Relaxed surfaces of AlHfMo3O8 (P63mc)

Miller indices refer to the conventional cell with roughly a = 6.0 Å, c = 9.7 Å. A slab's termination, or an adsorbate's site, needn't be the most stable one. Unless it was free, the lattice is the bulk crystal's, which may come from another functional.

A (0001) slab (8 Al, 8 Hf, 24 Mo and 64 O atoms), relaxed in r2SCAN+U with the first 52 atoms held:
104
Lattice="6.0138 0 0 -0.0205 10.5036 0 0 0 33.7818" pbc="T T F"
Al 3.025 1.756 12.434
Al 0.007 7.008 12.434
O 2.971 0.013 12.923
O 1.501 2.602 12.912
O 5.968 5.265 12.923
O 4.498 7.854 12.912
O 4.516 2.648 12.974
O 1.499 7.9 12.974
O 2.906 5.237 13.195
O 5.902 10.489 13.195
Mo 0.026 1.715 14.286
Mo 1.422 4.327 14.27
Mo 4.442 4.434 14.293
Mo 3.022 6.967 14.286
Mo 4.418 9.579 14.27
Mo 1.425 9.686 14.293
O 1.549 0.905 15.44
O 4.462 0.862 15.358
O 2.96 3.445 15.378
O 1.445 6.114 15.358
O 4.545 6.157 15.44
O 5.957 8.697 15.378
O 5.921 3.47 15.587
O 2.904 8.721 15.587
Hf 3.039 1.755 16.414
Hf 0.022 7.007 16.414
Al 5.986 3.496 17.368
Al 2.969 8.748 17.368
O 1.496 2.65 17.846
O 4.492 7.902 17.846
O 4.495 2.604 17.908
O 0.026 5.239 17.857
O 1.478 7.856 17.908
O 3.022 10.49 17.857
O 0.091 0.015 18.129
O 3.087 5.266 18.129
Mo 4.568 0.818 19.227
Mo 1.575 0.925 19.205
Mo 2.971 3.537 19.22
Mo 1.551 6.07 19.227
Mo 4.572 6.176 19.205
Mo 5.968 8.789 19.22
O 0.036 1.807 20.313
O 4.548 4.39 20.292
O 3.033 7.059 20.313
O 1.531 9.642 20.292
O 1.448 4.347 20.374
O 4.444 9.599 20.374
O 3.089 1.782 20.521
O 0.072 7.034 20.521
Hf 5.971 3.497 21.348
Hf 2.954 8.748 21.348
O 1.445 2.636 8.103
O 4.491 2.614 8.15
Al 5.977 3.481 8.138
O 5.996 5.185 8.124
O 1.474 7.866 8.15
O 4.442 7.887 8.103
Al 2.96 8.733 8.138
O 2.979 10.437 8.124
O 3.01 5.189 8.317
O -0.007 10.441 8.317
Mo 4.475 0.85 9.314
Mo 1.549 0.902 9.305
Mo 2.981 3.453 9.28
Mo 1.458 6.102 9.314
Mo 4.546 6.154 9.305
Mo 5.978 8.705 9.28
O 6.004 1.825 10.417
O 1.444 4.305 10.42
O 4.557 4.326 10.392
O 2.986 7.077 10.417
O 1.54 9.578 10.392
O 4.44 9.557 10.42
O 3.038 1.787 10.652
O 0.021 7.039 10.652
Hf 5.982 3.486 11.474
Hf 2.965 8.738 11.474
Al 3.034 1.756 22.293
Al 0.017 7.008 22.293
O 2.969 0.018 22.806
O 1.512 2.599 22.79
O 5.966 5.27 22.806
O 4.509 7.851 22.79
O 4.515 2.653 22.855
O 1.498 7.905 22.855
O 2.892 5.248 23.069
O 5.888 10.5 23.069
Mo 1.412 4.316 24.144
Mo 4.408 9.568 24.144
Mo 0.045 1.732 24.169
Mo 4.443 4.449 24.179
Mo 3.042 6.983 24.169
Mo 1.426 9.7 24.179
O 4.517 0.831 25.317
O 5.885 3.464 25.312
O 1.5 6.083 25.317
O 2.868 8.716 25.312
O 1.519 0.895 25.449
O 2.956 3.512 25.361
O 4.516 6.147 25.449
O 5.952 8.764 25.361
Hf 3.067 1.769 26.139
Hf 0.05 7.021 26.139

A (10-10) slab (4 Al, 4 Hf, 12 Mo and 32 O atoms, net moment 4 μB), relaxed in r2SCAN+U:
52
Lattice="6.0138 0 0 0 9.8682 0 0 0 25.4772" pbc="T T F"
O 5.899 5.917 7.11
O 3.098 4.987 7.924
Mo 1.624 6.688 8.023
Mo 4.618 6.207 8.306
O 0.907 2.715 8.359
O 3.54 1.369 8.473
Mo 5.427 1.716 9.087
Hf 2.536 3.398 9.138
O 0.045 7.616 9.089
O 3.206 7.822 9.068
Al 3.122 9.653 9.401
O 4.665 5.1 10.061
O 1.572 0.067 10.197
O 1.569 4.895 10.205
O 4.673 0.071 10.26
O 3.005 2.538 10.918
O 5.98 2.686 10.893
Mo 3.115 6.355 10.912
Hf 0.128 8.474 10.893
Al 0.044 4.502 11.017
O 1.563 7.427 11.781
O 4.659 7.459 11.778
Mo 1.5 1.439 11.894
Mo 4.516 1.431 11.924
O 0.027 0.039 12.731
O 6.008 4.973 12.746
O 3.035 5.323 12.656
O 2.999 0.389 12.821
Mo 1.519 6.365 13.553
Mo 4.535 6.373 13.583
O 1.376 2.525 13.699
O 4.472 2.493 13.697
Al 5.99 9.436 14.461
Mo 2.92 1.421 14.565
Hf 5.906 3.54 14.584
O 3.029 7.472 14.56
O 0.054 7.62 14.584
O 1.361 5.005 15.217
O 4.462 5.001 15.28
O 4.466 9.829 15.272
O 1.369 0.165 15.416
Al 2.913 4.719 16.076
Hf 3.498 8.332 16.339
O 5.989 2.682 16.388
O 2.829 2.888 16.41
Mo 0.607 6.65 16.39
O 2.495 6.303 17.004
O 5.127 7.649 17.118
Mo 1.417 1.273 17.171
Mo 4.411 1.753 17.454
O 2.936 0.053 17.553
O 0.135 0.983 18.367

A (10-12) slab (8 Al, 8 Hf, 24 Mo and 64 O atoms, net moment 1.1 μB), relaxed in r2SCAN+U with the first 44 atoms held:
104
Lattice="6.0138 0 0 -0.0205 14.412 0 0 0 29.9682" pbc="T T F"
Mo 1.575 8.76 11.879
Mo 4.568 8.698 11.969
O 0.036 10.162 12.083
O 3.089 10.287 12.251
Al 2.989 5.549 12.376
O 1.466 2.253 12.715
O 4.566 2.341 12.745
Hf 0.042 3.627 12.872
Mo 1.442 0.207 13.145
Mo 4.463 0.3 13.089
O 4.513 5.26 13.304
O 1.501 12.431 13.337
O 1.498 5.269 13.38
O 4.516 12.507 13.35
Al 3.025 11.487 13.568
Mo 5.988 6.847 13.698
O 1.551 8.203 13.895
O 4.465 8.227 13.984
O 2.981 0.322 14.557
O 5.942 0.483 14.692
Mo 0.026 12.726 14.946
O 0.046 3.327 15.135
O 2.971 10.552 15.117
O 3.108 3.533 15.314
Hf 2.975 8.275 15.276
O 5.923 10.718 15.334
Mo 4.592 4.933 15.475
Mo 1.572 4.871 15.565
O 3.053 6.335 15.679
O 0.093 6.459 15.847
Al 6.006 1.722 15.972
O 4.462 12.838 16.311
O 1.549 12.925 16.341
Hf 3.039 14.212 16.468
Mo 4.439 10.791 16.741
Mo 1.445 10.885 16.685
O 1.516 1.433 16.9
O 4.518 8.604 16.933
O 1.519 8.679 16.946
O 4.515 1.441 16.976
Al 0.028 7.66 17.164
Mo 2.992 3.02 17.294
O 4.569 4.375 17.491
O 1.468 4.4 17.58
O 5.862 8.28 7.484
O 2.861 13.701 7.723
Mo 5.991 6.358 7.801
O 5.947 4.194 8.079
O 0.083 11.185 8.242
O 2.973 11.219 8.176
Mo 4.498 12.595 8.332
Mo 1.501 12.742 8.45
Al 5.992 9.481 8.722
O 1.677 6.216 8.82
O 0.031 14.052 8.79
O 4.383 6.151 8.951
Mo 4.518 4.011 9.516
Mo 1.447 4.101 9.465
Hf 3.038 7.454 9.504
O 1.523 9.045 9.667
O 4.462 9.094 9.765
O 4.617 1.966 9.871
O 1.432 2.051 9.909
Al 0.038 0.967 10
Mo 2.945 10.667 10.118
O 4.501 12.039 10.317
O 1.46 12.097 10.371
O 5.943 4.312 10.975
O 2.952 4.345 11.057
Mo 3.037 2.135 11.293
O 3.033 7.127 11.509
O 5.969 14.343 11.547
O 2.925 0.116 11.736
O 0.094 7.371 11.694
Hf 5.958 12.155 11.681
O 5.977 10.918 18.116
O 2.939 11.09 18.272
Mo 3.044 8.94 18.59
O 5.966 6.761 18.736
O 3.041 13.927 18.755
Hf 6.006 4.475 18.943
O 2.882 6.974 18.979
O 0.072 14.101 19.016
Mo 1.576 1.115 19.087
Mo 4.577 1.059 19.188
O 0.044 2.5 19.337
O 3.09 2.634 19.414
Al 3.013 12.302 19.599
O 4.63 9.046 19.992
O 1.481 9.1 19.985
Hf 0.048 10.501 19.978
O 4.472 4.984 20.305
O 1.498 4.885 20.375
Mo 1.421 6.98 20.381
Mo 4.441 7.04 20.381
O 1.469 12.006 20.475
O 4.564 11.986 20.454
Al 3.011 4.021 20.612
Mo 0.006 13.484 20.908
O 1.534 0.559 21.155
O 4.55 0.53 21.266
O 3.1 7.084 21.62
O 3.054 3.117 22.106
Hf 3.015 1.239 22.21

A (10-12) slab (8 Al, 8 Hf, 24 Mo and 64 O atoms, net moment 4 μB), relaxed in r2SCAN+U with the first 44 atoms held:
104
Lattice="6.0138 0 0 -0.0205 14.412 0 0 0 29.9682" pbc="T T F"
Mo 1.575 8.76 11.879
Mo 4.568 8.698 11.969
O 0.036 10.162 12.083
O 3.089 10.287 12.251
Al 2.989 5.549 12.376
O 1.466 2.253 12.715
O 4.566 2.341 12.745
Hf 0.042 3.627 12.872
Mo 1.442 0.207 13.145
Mo 4.463 0.3 13.089
O 4.513 5.26 13.304
O 1.501 12.431 13.337
O 1.498 5.269 13.38
O 4.516 12.507 13.35
Al 3.025 11.487 13.568
Mo 5.988 6.847 13.698
O 1.551 8.203 13.895
O 4.465 8.227 13.984
O 2.981 0.322 14.557
O 5.942 0.483 14.692
Mo 0.026 12.726 14.946
O 0.046 3.327 15.135
O 2.971 10.552 15.117
O 3.108 3.533 15.314
Hf 2.975 8.275 15.276
O 5.923 10.718 15.334
Mo 4.592 4.933 15.475
Mo 1.572 4.871 15.565
O 3.053 6.335 15.679
O 0.093 6.459 15.847
Al 6.006 1.722 15.972
O 4.462 12.838 16.311
O 1.549 12.925 16.341
Hf 3.039 14.212 16.468
Mo 4.439 10.791 16.741
Mo 1.445 10.885 16.685
O 1.516 1.433 16.9
O 4.518 8.604 16.933
O 1.519 8.679 16.946
O 4.515 1.441 16.976
Al 0.028 7.66 17.164
Mo 2.992 3.02 17.294
O 4.569 4.375 17.491
O 1.468 4.4 17.58
O 5.864 8.281 7.483
O 2.862 13.702 7.727
Mo 5.99 6.361 7.804
O 5.949 4.193 8.084
O 0.083 11.184 8.241
O 2.973 11.22 8.177
Mo 4.498 12.596 8.334
Mo 1.501 12.742 8.451
Al 5.992 9.482 8.722
O 1.679 6.211 8.818
O 0.031 14.053 8.789
O 4.38 6.149 8.95
Mo 4.515 4.012 9.52
Mo 1.442 4.099 9.465
Hf 3.036 7.456 9.505
O 1.523 9.044 9.664
O 4.462 9.093 9.761
O 4.617 1.968 9.872
O 1.432 2.053 9.907
Al 0.038 0.967 10
Mo 2.945 10.667 10.119
O 4.502 12.038 10.318
O 1.459 12.096 10.371
O 5.953 4.315 10.968
O 2.951 4.346 11.055
Mo 3.037 2.135 11.294
O 3.033 7.126 11.507
O 5.969 14.344 11.546
O 2.925 0.117 11.734
O 0.094 7.372 11.691
Hf 5.959 12.154 11.686
O 5.974 10.916 18.117
O 2.931 11.099 18.267
Mo 3.067 8.945 18.586
O 5.99 6.758 18.726
O 3.036 13.932 18.754
Hf 6.003 4.502 18.95
O 3.04 6.979 18.977
O 0.073 14.108 19.002
Mo 1.571 1.124 19.087
Mo 4.579 1.067 19.183
O 0.041 2.51 19.333
O 3.094 2.635 19.414
Al 2.999 12.304 19.596
O 4.624 9.034 20.02
O 1.488 9.107 19.955
Hf 0.039 10.482 19.977
O 4.466 4.984 20.337
O 1.498 4.888 20.357
Mo 1.385 7.001 20.358
Mo 4.39 7.027 20.466
O 1.453 12.006 20.475
O 4.551 11.984 20.451
Al 2.999 4.022 20.609
Mo -0.015 13.478 20.884
O 1.51 0.555 21.159
O 4.527 0.531 21.261
O 3.097 7.106 21.708
O 3.029 3.108 22.101
Hf 2.989 1.234 22.203

A (11-22) slab (12 Al, 12 Hf, 36 Mo and 96 O atoms), relaxed in r2SCAN+U with the first 69 atoms held:
156
Lattice="10.5037 0 0 0.0118 11.5562 0 0 0 30.4081" pbc="T T F"
Hf 8.766 5.438 11.851
Mo 0.945 7.993 11.926
Mo 6.09 7.981 11.95
Mo 4.449 2.265 12.052
Mo 9.594 2.292 12.052
Al 1.774 4.593 12.299
Al 3.519 10.393 12.335
O 9.662 7.079 12.515
O 5.262 9.946 12.541
O 6.171 1.231 12.557
O 0.877 1.349 12.594
O 0.031 4.205 12.602
O 4.367 7.058 12.637
O 0.038 9.685 12.635
O 5.255 4.002 12.791
Mo 6.984 3.007 13.256
Mo 8.812 8.816 13.306
O 2.622 4.977 13.848
O 1.83 7.847 13.815
O 3.463 2.111 13.883
O 7.92 4.92 13.873
O 7.057 7.645 13.884
O 2.63 10.709 13.891
O 7.928 10.758 13.852
O 8.739 1.957 14.031
Hf 1.773 1.187 14.358
Hf 3.52 7.002 14.418
Mo 0.844 9.546 14.518
Mo 6.203 9.558 14.494
Mo 9.707 3.83 14.619
Mo 4.348 3.856 14.619
Al 8.765 0.402 14.903
Al 7.031 6.158 14.867
O 0.926 2.796 15.125
O 4.416 8.644 15.083
O 0.016 11.511 15.108
O 6.134 2.914 15.162
O 5.289 5.77 15.17
O 9.625 8.623 15.205
O 5.296 11.25 15.203
O 0.009 5.567 15.358
Mo 1.738 4.572 15.824
Mo 3.566 10.38 15.873
O 2.671 0.766 16.42
O 2.674 6.485 16.44
O 7.88 6.541 16.415
O 7.088 9.412 16.383
O 7.876 0.718 16.458
O 8.72 3.675 16.451
O 1.812 9.21 16.452
O 3.493 3.521 16.599
Hf 7.031 2.752 16.925
Hf 8.778 8.567 16.986
Mo 0.957 11.123 17.062
Mo 6.102 11.111 17.085
Mo 4.461 5.395 17.187
Mo 9.606 5.421 17.187
Al 1.785 7.723 17.434
Al 3.519 1.967 17.471
O 5.262 1.519 17.676
O 6.183 4.36 17.692
O 0.888 4.479 17.73
O 0.043 7.335 17.737
O 9.674 10.209 17.651
O 0.038 1.259 17.771
O 4.379 10.187 17.773
O 5.267 7.131 17.926
Mo 8.812 0.389 18.441
Mo 6.996 6.137 18.392
O 10.256 6.358 7.341
O 5.335 0.867 7.62
Mo 6.964 0.081 8.139
Mo 8.854 5.913 8.359
O 7.298 4.575 8.788
O 1.836 4.734 8.752
O 3.526 10.52 8.796
O 2.79 1.97 8.892
O 2.445 7.63 8.926
O 8.02 7.57 8.929
O 8.722 10.445 8.926
O 7.922 1.698 8.951
Mo 0.84 6.375 9.264
Mo 4.37 0.712 9.386
Hf 3.323 3.821 9.43
Mo 6.248 6.381 9.385
Hf 2.044 9.586 9.391
Mo 9.657 0.639 9.589
Al 7.071 3.063 9.72
O 4.46 5.507 9.75
Al 8.825 8.941 9.796
O 0.93 11.195 9.799
O 5.318 2.695 10.029
O 0.02 8.374 9.988
O 6.181 11.227 9.971
O 9.625 5.352 10.074
O 5.298 8.07 10.056
O 10.501 2.443 10.236
Mo 1.714 1.398 10.637
Mo 3.556 7.181 10.67
O 7.067 6.275 11.242
O 2.656 3.367 11.342
O 7.877 3.437 11.332
O 1.764 6.066 11.266
O 2.702 9.167 11.318
O 3.487 0.375 11.444
O 8.712 0.533 11.383
O 7.879 9.152 11.371
Hf 7.003 11.169 11.746
O 2.61 2.207 19.009
O 7.855 2.319 18.982
O 2.61 8.036 19.01
O 7.957 8.057 19.038
O 1.804 10.872 18.987
O 7.035 10.851 19.066
O 8.779 5.158 19.184
O 3.603 5.047 19.287
Hf 1.642 4.101 19.515
Hf 3.556 10.06 19.547
Mo 0.837 1.083 19.638
Mo 6.128 1.157 19.694
Mo 4.337 7.012 19.721
Mo 9.754 6.988 19.781
Al 8.73 3.534 20.028
Al 7.075 9.326 20.044
O 10.444 3.057 20.072
O 0.948 5.865 20.234
O 4.452 0.099 20.304
O 9.659 0.132 20.331
O 6.066 5.976 20.258
O 5.328 8.888 20.278
O 5.057 2.886 20.545
O 0.216 8.821 20.674
Mo 3.414 1.68 21.209
Al 4.108 4.624 21.189
Mo 1.749 7.425 21.155
O 1.763 0.356 21.424
O 2.609 3.66 21.442
O 7.789 3.815 21.488
O 2.706 9.288 21.471
O 7.934 9.641 21.547
O 7.084 0.984 21.563
O 3.522 6.333 21.582
O 8.777 6.622 21.561
Al 1.169 10.276 21.58
Hf 7.001 5.751 21.961
Hf 8.861 0.079 22.113
Mo 6.095 2.594 22.249
Mo 9.515 8.425 22.285
Mo 4.719 8.357 22.36
O 5.396 4.476 22.481
Mo 0.838 2.699 22.632
O 0.86 7.44 22.749
O 10.359 10.283 22.761
O 4.619 1.7 22.897
O 6.312 7.276 22.95
O 9.605 1.562 22.997
